Relaxed structures from a DFT study of EtOH adsorbed on bare TiN(111), ending in Ti

They can include metastable forms and reference structures, such as a clean host or a free molecule. Learned potentials proposed many of the starting structures, and made any amorphous part.

A slab (C2H6N36O13Ti48, net moment 7.5 μB), relaxed in r2SCAN+rVV10 with the first 48 atoms held:
105
Lattice="10.3475 0 0 -5.1737 8.9612 0 0 0 29" pbc="T T F"
O 1.725 0 5
O 6.898 0 5
O -0.862 1.494 5
O 4.311 1.494 5
O 1.725 2.987 5
O 6.898 2.987 5
O -0.862 4.481 5
O 4.311 4.481 5
O -3.449 5.974 5
O 1.725 5.974 5
O -0.862 7.468 5
O 4.311 7.468 5
Ti 3.449 0 5.95
Ti 8.623 0 5.95
Ti 0.862 1.494 5.95
Ti 6.036 1.494 5.95
Ti -1.725 2.987 5.95
Ti 3.449 2.987 5.95
Ti 0.862 4.481 5.95
Ti 6.036 4.481 5.95
Ti -1.725 5.974 5.95
Ti 3.449 5.974 5.95
Ti -4.311 7.468 5.95
Ti 0.862 7.468 5.95
N 0 0 7.17
N 5.174 0 7.17
N 2.587 1.494 7.17
N 7.761 1.494 7.17
N 0 2.987 7.17
N 5.174 2.987 7.17
N -2.587 4.481 7.17
N 2.587 4.481 7.17
N 0 5.974 7.17
N 5.174 5.974 7.17
N -2.587 7.468 7.17
N 2.587 7.468 7.17
Ti 1.725 0 8.389
Ti 6.898 0 8.389
Ti -0.862 1.494 8.389
Ti 4.311 1.494 8.389
Ti 1.725 2.987 8.389
Ti 6.898 2.987 8.389
Ti -0.862 4.481 8.389
Ti 4.311 4.481 8.389
Ti -3.449 5.974 8.389
Ti 1.725 5.974 8.389
Ti -0.862 7.468 8.389
Ti 4.311 7.468 8.389
N 3.453 0.005 9.625
N 8.623 0.004 9.629
N 0.864 1.497 9.63
N 6.039 1.499 9.631
N -1.722 2.991 9.632
N 3.452 2.993 9.63
N 0.863 4.483 9.632
N 6.036 4.484 9.632
N -1.721 5.973 9.627
N 3.449 5.977 9.631
N -4.312 7.471 9.626
N 0.865 7.473 9.632
Ti 5.174 0.002 10.869
Ti 2.592 1.496 10.859
Ti 7.765 1.496 10.875
Ti -0.004 2.994 10.868
Ti 5.172 2.989 10.868
Ti 2.586 4.48 10.874
Ti 7.76 4.476 10.865
Ti 0.005 5.974 10.866
Ti 5.174 5.976 10.869
Ti -2.588 7.473 10.854
Ti 2.587 7.471 10.868
Ti 5.17 8.959 10.861
N 6.902 0.004 12.088
N -0.856 1.5 12.079
N 4.317 1.502 12.094
N 1.723 2.99 12.079
N 6.905 2.997 12.092
N -0.865 4.492 12.114
N 4.315 4.484 12.089
N -3.449 5.978 12.072
N 1.721 5.979 12.091
N -0.857 7.476 12.071
N 4.312 7.471 12.094
N -3.443 8.959 12.068
Ti 3.452 0.003 13.21
Ti 8.634 0.021 13.214
Ti 0.88 1.484 13.173
Ti 6.056 1.512 13.211
Ti -1.707 2.984 13.245
Ti 3.439 3 13.214
Ti 0.869 4.479 13.242
Ti 6.044 4.499 13.209
Ti -1.741 6.024 13.182
Ti 3.441 5.975 13.212
Ti -4.297 7.476 13.209
Ti 0.86 7.479 13.21
O -0.543 3.957 14.965
H -0.036 3.184 15.295
H -1.603 5.58 15.66
C -1.001 4.78 16.11
H 7.666 3.527 16.549
H -0.107 5.222 16.552
C -1.812 3.946 17.058
H -1.218 3.13 17.475
H -2.156 4.572 17.883

A slab (C2H6N36O13Ti48, net moment 7.9 μB), relaxed in r2SCAN+rVV10 with the first 48 atoms held:
105
Lattice="10.3475 0 0 -5.1737 8.9612 0 0 0 29" pbc="T T F"
O 1.725 0 5
O 6.898 0 5
O -0.862 1.494 5
O 4.311 1.494 5
O 1.725 2.987 5
O 6.898 2.987 5
O -0.862 4.481 5
O 4.311 4.481 5
O -3.449 5.974 5
O 1.725 5.974 5
O -0.862 7.468 5
O 4.311 7.468 5
Ti 3.449 0 5.95
Ti 8.623 0 5.95
Ti 0.862 1.494 5.95
Ti 6.036 1.494 5.95
Ti -1.725 2.987 5.95
Ti 3.449 2.987 5.95
Ti 0.862 4.481 5.95
Ti 6.036 4.481 5.95
Ti -1.725 5.974 5.95
Ti 3.449 5.974 5.95
Ti -4.311 7.468 5.95
Ti 0.862 7.468 5.95
N 0 0 7.17
N 5.174 0 7.17
N 2.587 1.494 7.17
N 7.761 1.494 7.17
N 0 2.987 7.17
N 5.174 2.987 7.17
N -2.587 4.481 7.17
N 2.587 4.481 7.17
N 0 5.974 7.17
N 5.174 5.974 7.17
N -2.587 7.468 7.17
N 2.587 7.468 7.17
Ti 1.725 0 8.389
Ti 6.898 0 8.389
Ti -0.862 1.494 8.389
Ti 4.311 1.494 8.389
Ti 1.725 2.987 8.389
Ti 6.898 2.987 8.389
Ti -0.862 4.481 8.389
Ti 4.311 4.481 8.389
Ti -3.449 5.974 8.389
Ti 1.725 5.974 8.389
Ti -0.862 7.468 8.389
Ti 4.311 7.468 8.389
N 3.45 0.001 9.629
N 8.628 0.001 9.632
N 0.86 1.497 9.628
N 6.04 1.492 9.624
N -1.722 2.989 9.632
N 3.446 2.991 9.624
N 0.861 4.486 9.632
N 6.039 4.486 9.625
N -1.723 5.98 9.632
N 3.45 5.978 9.632
N -4.307 7.472 9.631
N 0.866 7.467 9.629
Ti 5.169 2.978 10.845
Ti 0.004 0.002 10.877
Ti 2.581 1.496 10.862
Ti 7.76 1.494 10.869
Ti -0.001 2.985 10.867
Ti -2.581 4.487 10.865
Ti 2.587 4.482 10.869
Ti -0.001 5.978 10.879
Ti 5.178 5.983 10.866
Ti -2.592 7.458 10.871
Ti 2.585 7.465 10.867
Ti 0.005 8.957 10.861
N 1.731 0.006 12.081
N 6.906 0.001 12.089
N -0.858 1.5 12.088
N 4.315 1.5 12.066
N 1.722 2.995 12.088
N 6.904 2.979 12.067
N -0.865 4.487 12.093
N 4.305 4.482 12.068
N 1.728 5.981 12.091
N 6.897 5.973 12.121
N -0.863 7.474 12.083
N 4.318 7.469 12.093
Ti 6.013 4.439 13.146
Ti 3.471 0.038 13.172
Ti 8.645 0.005 13.213
Ti 0.87 1.5 13.214
Ti 6.039 1.498 13.212
Ti -1.728 3 13.216
Ti 3.453 2.993 13.212
Ti 0.855 4.501 13.213
Ti 3.466 5.978 13.217
Ti -4.291 7.494 13.244
Ti 0.86 7.477 13.214
Ti -1.719 6.001 13.25
O -3.084 6.664 14.998
H 6.698 5.92 15.298
H -2.058 8.243 15.809
C -2.647 7.411 16.204
H -0.952 6.152 16.58
H -3.551 7.806 16.669
C -1.84 6.516 17.101
H -2.425 5.66 17.442
H -1.524 7.083 17.978

A slab (C2H6N36O13Ti48, net moment 7.8 μB), relaxed in r2SCAN+rVV10 with the first 48 atoms held:
105
Lattice="10.3475 0 0 -5.1737 8.9612 0 0 0 29" pbc="T T F"
O 1.725 0 5
O 6.898 0 5
O -0.862 1.494 5
O 4.311 1.494 5
O 1.725 2.987 5
O 6.898 2.987 5
O -0.862 4.481 5
O 4.311 4.481 5
O -3.449 5.974 5
O 1.725 5.974 5
O -0.862 7.468 5
O 4.311 7.468 5
Ti 3.449 0 5.95
Ti 8.623 0 5.95
Ti 0.862 1.494 5.95
Ti 6.036 1.494 5.95
Ti -1.725 2.987 5.95
Ti 3.449 2.987 5.95
Ti 0.862 4.481 5.95
Ti 6.036 4.481 5.95
Ti -1.725 5.974 5.95
Ti 3.449 5.974 5.95
Ti -4.311 7.468 5.95
Ti 0.862 7.468 5.95
N 0 0 7.17
N 5.174 0 7.17
N 2.587 1.494 7.17
N 7.761 1.494 7.17
N 0 2.987 7.17
N 5.174 2.987 7.17
N -2.587 4.481 7.17
N 2.587 4.481 7.17
N 0 5.974 7.17
N 5.174 5.974 7.17
N -2.587 7.468 7.17
N 2.587 7.468 7.17
Ti 1.725 0 8.389
Ti 6.898 0 8.389
Ti -0.862 1.494 8.389
Ti 4.311 1.494 8.389
Ti 1.725 2.987 8.389
Ti 6.898 2.987 8.389
Ti -0.862 4.481 8.389
Ti 4.311 4.481 8.389
Ti -3.449 5.974 8.389
Ti 1.725 5.974 8.389
Ti -0.862 7.468 8.389
Ti 4.311 7.468 8.389
N 3.453 -0.001 9.627
N 8.625 0.001 9.634
N 0.862 1.493 9.629
N 6.04 1.496 9.631
N -1.727 2.989 9.627
N 3.453 2.99 9.625
N 0.864 4.485 9.625
N 6.037 4.484 9.633
N -1.724 5.979 9.63
N 3.453 5.981 9.631
N -4.311 7.47 9.634
N 0.865 7.471 9.633
Ti 2.593 1.492 10.852
Ti 7.765 1.493 10.875
Ti -0.004 2.99 10.852
Ti 5.175 2.986 10.866
Ti -2.587 4.48 10.864
Ti 2.589 4.483 10.864
Ti -0.001 5.975 10.867
Ti 5.174 5.978 10.874
Ti -2.588 7.47 10.873
Ti 2.591 7.47 10.875
Ti 0 8.96 10.865
Ti 5.168 8.951 10.87
N 1.724 0.007 12.072
N -0.856 1.496 12.077
N 4.32 1.494 12.086
N 1.732 3.001 12.059
N 6.903 2.991 12.083
N -0.865 4.488 12.085
N 4.316 4.481 12.078
N -3.453 5.98 12.092
N 1.725 5.979 12.078
N -0.861 7.475 12.084
N 4.307 7.459 12.139
N 1.733 8.959 12.094
Ti 3.44 0.011 13.212
Ti 8.645 0.028 13.249
Ti 0.887 1.533 13.157
Ti 6.056 1.497 13.212
Ti -1.714 2.99 13.212
Ti 3.452 2.987 13.204
Ti 0.862 4.487 13.203
Ti 6.043 4.481 13.204
Ti 3.425 5.93 13.232
Ti -1.73 5.992 13.212
Ti -4.296 7.499 13.243
Ti 0.86 7.472 13.206
O 4.715 8.156 15.002
H 0.08 0 15.193
H 4.282 5.554 15.365
H 2.688 6.464 15.366
C 3.616 6.238 15.932
C 4.34 7.5 16.274
H 3.299 5.687 16.817
H 5.269 7.316 16.816
H 3.713 8.208 16.818

A slab (C2H6N36O13Ti48, net moment 7.3 μB), relaxed in r2SCAN+rVV10 with the first 48 atoms held:
105
Lattice="10.3475 0 0 -5.1737 8.9612 0 0 0 29" pbc="T T F"
O 1.725 0 5
O 6.898 0 5
O -0.862 1.494 5
O 4.311 1.494 5
O 1.725 2.987 5
O 6.898 2.987 5
O -0.862 4.481 5
O 4.311 4.481 5
O -3.449 5.974 5
O 1.725 5.974 5
O -0.862 7.468 5
O 4.311 7.468 5
Ti 3.449 0 5.95
Ti 8.623 0 5.95
Ti 0.862 1.494 5.95
Ti 6.036 1.494 5.95
Ti -1.725 2.987 5.95
Ti 3.449 2.987 5.95
Ti 0.862 4.481 5.95
Ti 6.036 4.481 5.95
Ti -1.725 5.974 5.95
Ti 3.449 5.974 5.95
Ti -4.311 7.468 5.95
Ti 0.862 7.468 5.95
N 0 0 7.17
N 5.174 0 7.17
N 2.587 1.494 7.17
N 7.761 1.494 7.17
N 0 2.987 7.17
N 5.174 2.987 7.17
N -2.587 4.481 7.17
N 2.587 4.481 7.17
N 0 5.974 7.17
N 5.174 5.974 7.17
N -2.587 7.468 7.17
N 2.587 7.468 7.17
Ti 1.725 0 8.389
Ti 6.898 0 8.389
Ti -0.862 1.494 8.389
Ti 4.311 1.494 8.389
Ti 1.725 2.987 8.389
Ti 6.898 2.987 8.389
Ti -0.862 4.481 8.389
Ti 4.311 4.481 8.389
Ti -3.449 5.974 8.389
Ti 1.725 5.974 8.389
Ti -0.862 7.468 8.389
Ti 4.311 7.468 8.389
N 3.454 0.008 9.631
N 8.627 0.001 9.629
N 0.866 1.494 9.632
N 6.042 1.499 9.628
N -1.72 2.987 9.631
N 3.451 2.995 9.628
N 0.861 4.484 9.63
N 6.04 4.487 9.627
N -1.723 5.978 9.631
N 3.447 5.978 9.632
N -4.309 7.471 9.631
N 0.86 7.471 9.632
Ti 5.176 0.013 10.866
Ti 2.596 1.503 10.865
Ti 7.768 1.488 10.87
Ti 0.003 2.984 10.867
Ti 5.177 2.993 10.865
Ti -2.574 4.478 10.867
Ti 2.579 4.484 10.871
Ti -0.008 5.974 10.873
Ti 5.164 5.984 10.865
Ti -2.583 7.475 10.855
Ti 2.582 7.469 10.867
Ti -5.17 8.954 10.874
N -3.449 5.977 12.036
N 1.728 0.001 12.09
N 6.906 0.004 12.097
N -0.854 1.489 12.086
N 4.332 1.527 12.069
N 1.724 2.996 12.098
N 6.909 2.99 12.077
N -0.868 4.488 12.094
N 4.31 4.492 12.077
N 1.718 5.979 12.086
N -0.863 7.471 12.091
N 4.321 7.466 12.094
Ti 3.46 0.019 13.178
Ti 0.868 1.493 13.208
Ti 6.044 1.519 13.204
Ti -1.704 2.985 13.199
Ti 3.468 3.006 13.202
Ti 0.837 4.501 13.211
Ti 6.044 4.489 13.227
Ti 3.436 5.992 13.2
Ti 0.86 7.472 13.207
Ti 3.478 8.949 13.211
Ti -1.787 6 13.273
Ti -4.256 7.43 13.277
H -2.465 7.677 14.203
O 6.798 5.801 14.571
C 6.898 5.79 16.012
H 7.398 4.858 16.293
H -2.806 6.629 16.295
H 4.901 5.062 16.37
H 5.042 6.831 16.363
C 5.538 5.902 16.657
H 5.646 5.9 17.743

A slab (C2H6N36O13Ti48, net moment 6.6 μB), relaxed in r2SCAN+rVV10 with the first 48 atoms held:
105
Lattice="10.3475 0 0 -5.1737 8.9612 0 0 0 29" pbc="T T F"
O 1.725 0 5
O 6.898 0 5
O -0.862 1.494 5
O 4.311 1.494 5
O 1.725 2.987 5
O 6.898 2.987 5
O -0.862 4.481 5
O 4.311 4.481 5
O -3.449 5.974 5
O 1.725 5.974 5
O -0.862 7.468 5
O 4.311 7.468 5
Ti 3.449 0 5.95
Ti 8.623 0 5.95
Ti 0.862 1.494 5.95
Ti 6.036 1.494 5.95
Ti -1.725 2.987 5.95
Ti 3.449 2.987 5.95
Ti 0.862 4.481 5.95
Ti 6.036 4.481 5.95
Ti -1.725 5.974 5.95
Ti 3.449 5.974 5.95
Ti -4.311 7.468 5.95
Ti 0.862 7.468 5.95
N 0 0 7.17
N 5.174 0 7.17
N 2.587 1.494 7.17
N 7.761 1.494 7.17
N 0 2.987 7.17
N 5.174 2.987 7.17
N -2.587 4.481 7.17
N 2.587 4.481 7.17
N 0 5.974 7.17
N 5.174 5.974 7.17
N -2.587 7.468 7.17
N 2.587 7.468 7.17
Ti 1.725 0 8.389
Ti 6.898 0 8.389
Ti -0.862 1.494 8.389
Ti 4.311 1.494 8.389
Ti 1.725 2.987 8.389
Ti 6.898 2.987 8.389
Ti -0.862 4.481 8.389
Ti 4.311 4.481 8.389
Ti -3.449 5.974 8.389
Ti 1.725 5.974 8.389
Ti -0.862 7.468 8.389
Ti 4.311 7.468 8.389
N 3.451 0.003 9.629
N 8.625 0.004 9.626
N 0.864 1.498 9.628
N 6.037 1.496 9.628
N -1.723 2.992 9.629
N 3.452 2.99 9.628
N 0.865 4.484 9.628
N 6.037 4.485 9.63
N -1.725 5.978 9.628
N 3.453 5.977 9.629
N -4.31 7.47 9.631
N 0.864 7.471 9.627
Ti 0.006 0.005 10.868
Ti 2.588 1.493 10.868
Ti 7.766 1.492 10.865
Ti -0.003 2.988 10.871
Ti 5.18 2.991 10.866
Ti 2.59 4.489 10.867
Ti 7.755 4.481 10.871
Ti 0 5.98 10.866
Ti 5.174 5.971 10.87
Ti -2.592 7.471 10.868
Ti 2.587 7.464 10.855
Ti 0.003 8.959 10.873
N 1.738 0.014 12.083
N 6.898 0.008 12.083
N -0.855 1.512 12.08
N 4.315 1.496 12.081
N 1.723 2.987 12.084
N 6.901 2.985 12.081
N -0.856 4.482 12.083
N 4.318 4.472 12.089
N -3.443 5.98 12.101
N 1.717 5.979 12.077
N -0.864 7.474 12.078
N 4.314 7.477 12.091
Ti 8.612 0.024 13.191
Ti 0.858 1.483 13.212
Ti 6.035 1.523 13.209
Ti 3.445 2.981 13.201
Ti 8.611 3.005 13.209
Ti 0.884 4.49 13.209
Ti 6.017 4.515 13.229
Ti -1.686 5.985 13.197
Ti 3.469 5.99 13.217
Ti 0.898 7.469 13.204
Ti 6.031 7.469 13.221
Ti -1.715 8.956 13.207
H 2.604 7.485 14.2
O 5.19 5.995 14.486
C 5.069 6.022 15.937
H 4.484 5.142 16.22
H 4.5 6.921 16.189
H 6.988 5.124 16.335
H -3.342 6.898 16.298
C 6.424 6.022 16.597
H 6.298 6.047 17.681

A slab (C2H6N36O13Ti48, net moment 5.2 μB), relaxed in rev-vdW-DF2 with the first 48 atoms held:
105
Lattice="10.362 0 0 -5.181 8.9737 0 0 0 29.0406" pbc="T T F"
O 1.727 0 5.007
O 6.908 0 5.007
O -0.863 1.496 5.007
O 4.317 1.496 5.007
O 1.727 2.991 5.007
O 6.908 2.991 5.007
O -0.863 4.487 5.007
O 4.317 4.487 5.007
O -3.454 5.982 5.007
O 1.727 5.982 5.007
O -0.863 7.479 5.007
O 4.317 7.479 5.007
Ti 3.454 0 5.958
Ti 8.635 0 5.958
Ti 0.863 1.496 5.958
Ti 6.045 1.496 5.958
Ti -1.727 2.991 5.958
Ti 3.454 2.991 5.958
Ti 0.863 4.487 5.958
Ti 6.045 4.487 5.958
Ti -1.727 5.982 5.958
Ti 3.454 5.982 5.958
Ti -4.317 7.479 5.958
Ti 0.863 7.479 5.958
N 0 0 7.18
N 5.181 0 7.18
N 2.591 1.496 7.18
N 7.772 1.496 7.18
N 0 2.991 7.18
N 5.181 2.991 7.18
N -2.591 4.487 7.18
N 2.591 4.487 7.18
N 0 5.982 7.18
N 5.181 5.982 7.18
N -2.591 7.479 7.18
N 2.591 7.479 7.18
Ti 1.727 0 8.401
Ti 6.908 0 8.401
Ti -0.863 1.496 8.401
Ti 4.317 1.496 8.401
Ti 1.727 2.991 8.401
Ti 6.908 2.991 8.401
Ti -0.863 4.487 8.401
Ti 4.317 4.487 8.401
Ti -3.454 5.982 8.401
Ti 1.727 5.982 8.401
Ti -0.863 7.479 8.401
Ti 4.317 7.479 8.401
N 3.458 0.005 9.637
N 8.634 0.004 9.641
N 0.865 1.499 9.64
N 6.048 1.501 9.642
N -1.724 2.995 9.644
N 3.456 2.998 9.641
N 0.864 4.489 9.644
N 6.044 4.49 9.643
N -1.723 5.982 9.639
N 3.453 5.984 9.642
N -4.318 7.481 9.637
N 0.866 7.483 9.643
Ti 5.183 0.003 10.881
Ti 2.596 1.498 10.871
Ti 7.776 1.5 10.887
Ti -0.002 2.996 10.883
Ti 5.179 2.995 10.882
Ti 2.588 4.486 10.887
Ti 7.769 4.483 10.879
Ti 0.007 5.984 10.881
Ti 5.18 5.984 10.881
Ti -2.591 7.483 10.868
Ti 2.589 7.483 10.882
Ti 5.178 8.97 10.872
N 6.912 0.007 12.116
N -0.856 1.502 12.106
N 4.323 1.503 12.117
N 1.725 2.993 12.106
N 6.914 3.002 12.117
N -0.866 4.497 12.134
N 4.316 4.49 12.117
N 1.723 5.988 12.117
N 6.905 5.986 12.098
N -0.857 7.488 12.097
N 4.316 7.48 12.116
N -3.446 8.968 12.095
Ti 3.461 0.004 13.216
Ti 8.649 0.018 13.221
Ti 0.885 1.476 13.176
Ti 6.059 1.516 13.216
Ti 3.444 2.997 13.222
Ti 6.047 4.503 13.216
Ti -1.744 6.029 13.19
Ti 3.443 5.988 13.217
Ti -4.309 7.483 13.216
Ti 0.862 7.493 13.218
Ti -1.711 2.991 13.255
Ti 0.866 4.484 13.254
O -0.512 3.895 14.993
H 0.001 3.106 15.314
H -1.552 5.535 15.711
C -0.978 4.702 16.158
H 7.656 3.47 16.534
H -0.078 5.114 16.635
C -1.831 3.863 17.074
H -1.262 3.02 17.493
H -2.184 4.487 17.908

A slab (C2H6N36O13Ti48, net moment 5 μB), relaxed in vdW-DF2 with the first 48 atoms held:
105
Lattice="10.6041 0 0 -5.3021 9.1834 0 0 0 29.7192" pbc="T T F"
O 1.768 0 5.124
O 7.069 0 5.124
O -0.883 1.531 5.124
O 4.418 1.531 5.124
O 1.768 3.061 5.124
O 7.069 3.061 5.124
O -0.883 4.592 5.124
O 4.418 4.592 5.124
O -3.535 6.122 5.124
O 1.768 6.122 5.124
O -0.883 7.653 5.124
O 4.418 7.653 5.124
Ti 3.534 0 6.098
Ti 8.837 0 6.098
Ti 0.883 1.531 6.098
Ti 6.186 1.531 6.098
Ti -1.768 3.061 6.098
Ti 3.534 3.061 6.098
Ti 0.883 4.592 6.098
Ti 6.186 4.592 6.098
Ti -1.768 6.122 6.098
Ti 3.534 6.122 6.098
Ti -4.418 7.653 6.098
Ti 0.883 7.653 6.098
N 0 0 7.348
N 5.302 0 7.348
N 2.651 1.531 7.348
N 7.953 1.531 7.348
N 0 3.061 7.348
N 5.302 3.061 7.348
N -2.651 4.592 7.348
N 2.651 4.592 7.348
N 0 6.122 7.348
N 5.302 6.122 7.348
N -2.651 7.653 7.348
N 2.651 7.653 7.348
Ti 1.768 0 8.597
Ti 7.069 0 8.597
Ti -0.883 1.531 8.597
Ti 4.418 1.531 8.597
Ti 1.768 3.061 8.597
Ti 7.069 3.061 8.597
Ti -0.883 4.592 8.597
Ti 4.418 4.592 8.597
Ti -3.535 6.122 8.597
Ti 1.768 6.122 8.597
Ti -0.883 7.653 8.597
Ti 4.418 7.653 8.597
N 3.538 0.005 9.857
N 8.834 0.003 9.862
N 0.884 1.535 9.861
N 6.19 1.536 9.863
N -1.764 3.065 9.868
N 3.537 3.068 9.863
N 0.883 4.593 9.868
N 6.186 4.594 9.865
N -1.764 6.121 9.86
N 3.533 6.123 9.864
N -4.42 7.655 9.858
N 0.886 7.657 9.865
Ti 5.303 0.002 11.132
Ti 2.658 1.534 11.119
Ti 7.96 1.535 11.141
Ti -0.005 3.069 11.141
Ti 5.298 3.065 11.133
Ti 2.646 4.589 11.141
Ti 7.953 4.584 11.133
Ti 0.007 6.12 11.134
Ti 5.301 6.122 11.132
Ti -2.655 7.661 11.115
Ti 2.65 7.658 11.133
Ti 5.296 9.178 11.12
N 7.073 0.005 12.397
N -0.877 1.538 12.39
N 4.425 1.537 12.397
N 1.763 3.062 12.389
N 7.073 3.07 12.397
N -0.887 4.602 12.428
N 4.417 4.594 12.399
N 1.764 6.127 12.397
N 7.064 6.125 12.376
N -0.878 7.664 12.375
N 4.416 7.653 12.397
N -3.527 9.176 12.373
Ti 3.542 0.006 13.525
Ti 8.851 0.018 13.529
Ti 0.911 1.499 13.473
Ti 6.203 1.551 13.522
Ti 3.523 3.065 13.53
Ti 6.19 4.609 13.526
Ti 3.522 6.125 13.524
Ti -1.791 6.178 13.488
Ti -4.414 7.658 13.525
Ti 0.879 7.666 13.528
Ti -1.762 3.058 13.578
Ti 0.893 4.596 13.575
O -0.471 3.894 15.384
H 0.049 3.109 15.682
H -1.439 5.536 16.213
C -0.901 4.68 16.622
H 7.936 3.492 16.999
H 0.02 5.022 17.093
C -1.769 3.821 17.523
H -1.227 2.944 17.883
H -2.069 4.415 18.391

A slab (C2H6N36O13Ti48, net moment 3.8 μB), relaxed in rev-vdW-DF2 with the first 48 atoms held:
105
Lattice="10.362 0 0 -5.181 8.9737 0 0 0 29.0406" pbc="T T F"
O 1.727 0 5.007
O 6.908 0 5.007
O -0.863 1.496 5.007
O 4.317 1.496 5.007
O 1.727 2.991 5.007
O 6.908 2.991 5.007
O -0.863 4.487 5.007
O 4.317 4.487 5.007
O -3.454 5.982 5.007
O 1.727 5.982 5.007
O -0.863 7.479 5.007
O 4.317 7.479 5.007
Ti 3.454 0 5.958
Ti 8.635 0 5.958
Ti 0.863 1.496 5.958
Ti 6.045 1.496 5.958
Ti -1.727 2.991 5.958
Ti 3.454 2.991 5.958
Ti 0.863 4.487 5.958
Ti 6.045 4.487 5.958
Ti -1.727 5.982 5.958
Ti 3.454 5.982 5.958
Ti -4.317 7.479 5.958
Ti 0.863 7.479 5.958
N 0 0 7.18
N 5.181 0 7.18
N 2.591 1.496 7.18
N 7.772 1.496 7.18
N 0 2.991 7.18
N 5.181 2.991 7.18
N -2.591 4.487 7.18
N 2.591 4.487 7.18
N 0 5.982 7.18
N 5.181 5.982 7.18
N -2.591 7.479 7.18
N 2.591 7.479 7.18
Ti 1.727 0 8.401
Ti 6.908 0 8.401
Ti -0.863 1.496 8.401
Ti 4.317 1.496 8.401
Ti 1.727 2.991 8.401
Ti 6.908 2.991 8.401
Ti -0.863 4.487 8.401
Ti 4.317 4.487 8.401
Ti -3.454 5.982 8.401
Ti 1.727 5.982 8.401
Ti -0.863 7.479 8.401
Ti 4.317 7.479 8.401
N 3.456 0.002 9.64
N 8.637 0.002 9.638
N 0.865 1.499 9.64
N 6.046 1.498 9.64
N -1.726 2.995 9.64
N 3.457 2.995 9.638
N 0.866 4.49 9.639
N 6.046 4.491 9.642
N -1.728 5.986 9.639
N 3.459 5.985 9.642
N -4.317 7.48 9.643
N 0.864 7.481 9.639
Ti 0.003 0.004 10.881
Ti 2.594 1.498 10.879
Ti 7.779 1.492 10.877
Ti -0.001 2.994 10.883
Ti 5.187 2.992 10.877
Ti 2.593 4.493 10.879
Ti 7.768 4.486 10.882
Ti -0.003 5.988 10.876
Ti 5.182 5.979 10.88
Ti -2.596 7.482 10.879
Ti 2.59 7.473 10.868
Ti 0.001 8.972 10.885
N 1.736 0.013 12.109
N 6.905 0.01 12.108
N -0.856 1.512 12.109
N 4.319 1.495 12.11
N 1.725 2.991 12.109
N 6.914 2.99 12.111
N -0.859 4.489 12.109
N 4.319 4.475 12.11
N -3.443 5.986 12.121
N 1.72 5.981 12.104
N -0.866 7.484 12.107
N 4.322 7.49 12.108
Ti 8.617 0.016 13.202
Ti 0.86 1.487 13.215
Ti 6.041 1.527 13.214
Ti -1.735 3.006 13.213
Ti 3.448 2.981 13.203
Ti 0.879 4.49 13.211
Ti 6.016 4.526 13.241
Ti -1.688 5.991 13.205
Ti 3.485 6.007 13.231
Ti 0.903 7.478 13.212
Ti 6.038 7.462 13.235
Ti -1.727 8.969 13.212
H 2.605 7.497 14.23
O 5.209 6.003 14.523
C 5.097 6.025 15.981
H 4.577 6.96 16.245
H 4.457 5.172 16.263
H -3.268 6.788 16.339
H 6.971 5.005 16.366
C 6.457 5.94 16.638
H 6.336 5.965 17.731

A slab (C2H6N36O13Ti48, net moment 3.3 μB), relaxed in vdW-DF2 with the first 48 atoms held:
105
Lattice="10.6041 0 0 -5.3021 9.1834 0 0 0 29.7192" pbc="T T F"
O 1.768 0 5.124
O 7.069 0 5.124
O -0.883 1.531 5.124
O 4.418 1.531 5.124
O 1.768 3.061 5.124
O 7.069 3.061 5.124
O -0.883 4.592 5.124
O 4.418 4.592 5.124
O -3.535 6.122 5.124
O 1.768 6.122 5.124
O -0.883 7.653 5.124
O 4.418 7.653 5.124
Ti 3.534 0 6.098
Ti 8.837 0 6.098
Ti 0.883 1.531 6.098
Ti 6.186 1.531 6.098
Ti -1.768 3.061 6.098
Ti 3.534 3.061 6.098
Ti 0.883 4.592 6.098
Ti 6.186 4.592 6.098
Ti -1.768 6.122 6.098
Ti 3.534 6.122 6.098
Ti -4.418 7.653 6.098
Ti 0.883 7.653 6.098
N 0 0 7.348
N 5.302 0 7.348
N 2.651 1.531 7.348
N 7.953 1.531 7.348
N 0 3.061 7.348
N 5.302 3.061 7.348
N -2.651 4.592 7.348
N 2.651 4.592 7.348
N 0 6.122 7.348
N 5.302 6.122 7.348
N -2.651 7.653 7.348
N 2.651 7.653 7.348
Ti 1.768 0 8.597
Ti 7.069 0 8.597
Ti -0.883 1.531 8.597
Ti 4.418 1.531 8.597
Ti 1.768 3.061 8.597
Ti 7.069 3.061 8.597
Ti -0.883 4.592 8.597
Ti 4.418 4.592 8.597
Ti -3.535 6.122 8.597
Ti 1.768 6.122 8.597
Ti -0.883 7.653 8.597
Ti 4.418 7.653 8.597
N 3.536 0.002 9.861
N 8.839 0.002 9.86
N 0.884 1.532 9.861
N 6.186 1.533 9.861
N -1.767 3.064 9.862
N 3.537 3.064 9.86
N 0.886 4.594 9.861
N 6.186 4.597 9.865
N -1.768 6.125 9.86
N 3.54 6.124 9.864
N -4.418 7.653 9.866
N 0.885 7.656 9.861
Ti 0.002 0.001 11.131
Ti 2.653 1.532 11.129
Ti 7.96 1.526 11.128
Ti -0.002 3.062 11.134
Ti 5.306 3.065 11.128
Ti 2.654 4.599 11.129
Ti 7.947 4.591 11.133
Ti 0 6.128 11.126
Ti 5.303 6.118 11.139
Ti 2.651 7.647 11.117
Ti -2.657 7.656 11.129
Ti 0.002 9.181 11.137
N 1.777 0.014 12.389
N 7.065 0.009 12.391
N -0.877 1.546 12.39
N 4.419 1.529 12.391
N 1.764 3.059 12.39
N 7.076 3.058 12.389
N -0.88 4.592 12.389
N 4.421 4.579 12.398
N -3.526 6.124 12.409
N 1.757 6.12 12.385
N -0.887 7.659 12.387
N 4.423 7.662 12.395
Ti 8.819 0.021 13.509
Ti 0.877 1.516 13.522
Ti 6.179 1.568 13.521
Ti 3.526 3.049 13.508
Ti 8.825 3.077 13.521
Ti 0.899 4.592 13.517
Ti -1.723 6.131 13.508
Ti 3.55 6.139 13.541
Ti -4.415 7.649 13.549
Ti 0.919 7.653 13.522
Ti -1.769 9.174 13.52
Ti 6.164 4.617 13.558
H 2.663 7.674 14.521
O 5.333 6.145 14.848
C 5.185 6.166 16.331
H 4.537 5.326 16.589
H 4.673 7.099 16.578
H 7.043 5.133 16.784
H -3.422 6.903 16.768
C 6.533 6.066 17.036
H 6.369 6.089 18.117
